Relaxed surfaces of Co3GaGe2 (P6/mmm)

Miller indices refer to the conventional cell with roughly a = 5.0 Å, c = 4.0 Å. A slab's termination, or an adsorbate's site, needn't be the most stable one. Unless it was free, the lattice is the bulk crystal's, which may come from another functional.

A (20-21) slab (18 Co, 6 Ga and 12 Ge atoms), relaxed in r2SCAN:
36
Lattice="4.9088 0 0 2.4544 8.8516 0 0 0 24.1015" pbc="T T F"
Ge 2.454 5.748 7.01
Ga 4.909 3.373 7.315
Co 2.454 3.451 7.297
Ge 2.454 1.021 7.448
Co 3.713 7.79 7.391
Co 6.104 7.79 7.391
Ge 4.909 0.272 8.912
Co 1.233 2.282 9.166
Co 3.676 2.282 9.166
Ga 4.909 6.637 9.204
Co 2.454 6.714 9.223
Ge 2.454 4.326 9.534
Ge 4.909 3.586 10.781
Ga 2.454 1.216 11.052
Co 4.909 1.223 11.09
Co 3.679 5.62 11.128
Co 6.138 5.62 11.128
Ge 2.454 7.67 11.42
Ge 4.909 6.959 12.682
Co 1.23 0.157 12.974
Co 3.679 0.157 12.974
Co 4.909 4.554 13.012
Ga 2.454 4.561 13.05
Ge 4.909 2.191 13.321
Ge 2.454 1.451 14.568
Co 1.233 3.495 14.935
Co 3.676 3.495 14.935
Co 4.909 7.915 14.879
Ga 2.454 7.992 14.898
Ge 4.909 5.505 15.19
Ge 2.454 4.756 16.654
Co 3.65 6.839 16.711
Co 6.168 6.839 16.711
Co 2.454 2.326 16.805
Ga 4.909 2.404 16.787
Ge 2.454 0.03 17.092

A (20-21) slab with CO2H added as an adsorbate (1 C, 36 Co, 12 Ga, 24 Ge, 1 H and 2 O atoms, net moment 0.4 μB), relaxed in r2SCAN with the first 36 atoms held:
76
Lattice="2.4544 8.8516 0 -9.8175 0 0 0 0 24.1015" pbc="T T F"
Ge -7.363 5.748 5.76
Ge -2.454 5.748 5.76
Co -7.363 3.451 6.047
Co -2.454 3.451 6.047
Ga -4.909 3.373 6.065
Ga 0 3.373 6.065
Co -6.104 7.79 6.141
Co -3.713 7.79 6.141
Co -1.195 7.79 6.141
Co 1.195 7.79 6.141
Ge -7.363 1.021 6.198
Ge -2.454 1.021 6.198
Ge -4.909 0.272 7.662
Ge 0 0.272 7.662
Co -8.585 2.282 7.916
Co -6.142 2.282 7.916
Co -3.676 2.282 7.916
Co -1.233 2.282 7.916
Ga -4.909 6.637 7.954
Ga 0 6.637 7.954
Co -7.363 6.714 7.973
Co -2.454 6.714 7.973
Ge -7.363 4.326 8.284
Ge -2.454 4.326 8.284
Ge -4.909 3.586 9.531
Ge 0 3.586 9.531
Ga -7.363 1.216 9.802
Co -4.909 1.223 9.84
Ga -2.454 1.216 9.802
Co 0 1.223 9.84
Co -6.138 5.62 9.878
Co -3.679 5.62 9.878
Co -1.23 5.62 9.878
Co 1.23 5.62 9.878
Ge -7.363 7.67 10.17
Ge -2.454 7.67 10.17
Ge -4.907 6.951 11.428
Ge -0.006 6.96 11.435
Co -6.132 0.141 11.731
Co -3.69 0.144 11.744
Co -8.584 0.161 11.721
Co -1.241 0.16 11.717
Co -4.902 4.549 11.759
Ga -7.356 4.573 11.798
Ga -2.447 4.552 11.785
Co 0.007 4.569 11.772
Ge -4.934 2.181 12.052
Ge 0.008 2.194 12.06
Ge -7.357 1.452 13.32
Ge -2.441 1.456 13.317
Co -3.677 3.459 13.628
Co -4.905 7.892 13.606
Co -0.024 7.901 13.636
Ga -7.358 7.996 13.592
Co -8.573 3.506 13.674
Co -6.126 3.518 13.68
Co -1.211 3.514 13.675
Ga -2.456 7.96 13.734
Ge -4.855 5.523 13.946
Ge 0.003 5.534 13.978
Ge -2.512 4.775 15.24
Ge -7.338 4.777 15.382
Co 1.347 6.875 15.415
Ga -4.87 2.438 15.537
Ga 0.038 2.451 15.547
Co -6.146 6.887 15.468
Co -7.324 2.365 15.568
Co -2.414 2.38 15.564
Co -3.683 6.855 15.621
Co -1.098 6.924 15.697
Ge -7.227 0.079 15.789
Ge -2.175 0.106 15.775
C -3.007 6.847 17.365
O -1.764 6.892 17.532
H -4.65 6.78 18.249
O -3.717 6.802 18.498

A (20-21) slab with CO2H added as an adsorbate (1 C, 36 Co, 12 Ga, 24 Ge, 1 H and 2 O atoms, net moment 0.7 μB), relaxed in r2SCAN with the first 36 atoms held:
76
Lattice="2.4544 8.8516 0 -9.8175 0 0 0 0 24.1015" pbc="T T F"
Ge -7.363 5.748 5.76
Ge -2.454 5.748 5.76
Co -7.363 3.451 6.047
Co -2.454 3.451 6.047
Ga -4.909 3.373 6.065
Ga 0 3.373 6.065
Co -6.104 7.79 6.141
Co -3.713 7.79 6.141
Co -1.195 7.79 6.141
Co 1.195 7.79 6.141
Ge -7.363 1.021 6.198
Ge -2.454 1.021 6.198
Ge -4.909 0.272 7.662
Ge 0 0.272 7.662
Co -8.585 2.282 7.916
Co -6.142 2.282 7.916
Co -3.676 2.282 7.916
Co -1.233 2.282 7.916
Ga -4.909 6.637 7.954
Ga 0 6.637 7.954
Co -7.363 6.714 7.973
Co -2.454 6.714 7.973
Ge -7.363 4.326 8.284
Ge -2.454 4.326 8.284
Ge -4.909 3.586 9.531
Ge 0 3.586 9.531
Ga -7.363 1.216 9.802
Co -4.909 1.223 9.84
Ga -2.454 1.216 9.802
Co 0 1.223 9.84
Co -6.138 5.62 9.878
Co -3.679 5.62 9.878
Co -1.23 5.62 9.878
Co 1.23 5.62 9.878
Ge -7.363 7.67 10.17
Ge -2.454 7.67 10.17
Ge -4.898 6.955 11.432
Ge -0.01 6.958 11.428
Co -6.127 0.143 11.745
Co -3.689 0.144 11.744
Co -8.574 0.158 11.718
Co -1.243 0.159 11.716
Ga -7.364 4.576 11.794
Co -4.911 4.557 11.762
Ga -2.455 4.554 11.783
Co 0.001 4.559 11.759
Ge -4.923 2.185 12.059
Ge 0.013 2.185 12.053
Ge -7.358 1.467 13.309
Ge -2.459 1.462 13.315
Co -3.691 3.494 13.649
Co -1.22 3.493 13.643
Co -4.889 7.897 13.632
Co -0.018 7.891 13.627
Ga -7.363 7.992 13.57
Co -8.587 3.517 13.667
Co -6.141 3.52 13.672
Ga -2.455 7.964 13.769
Ge -4.882 5.533 13.959
Ge -0.032 5.531 13.955
Ge -2.452 4.784 15.223
Ge -7.366 4.789 15.363
Co -6.216 6.894 15.434
Co 1.297 6.894 15.438
Ga -4.908 2.464 15.543
Ga -0.006 2.471 15.538
Co -7.372 2.392 15.56
Co -2.451 2.4 15.561
Co -3.763 6.881 15.687
Co -1.155 6.883 15.681
Ge -7.476 0.115 15.764
Ge -2.355 0.123 15.754
O -3.575 6.707 17.613
O -1.332 6.713 17.609
C -2.452 6.639 18.173
H -2.45 6.497 19.261
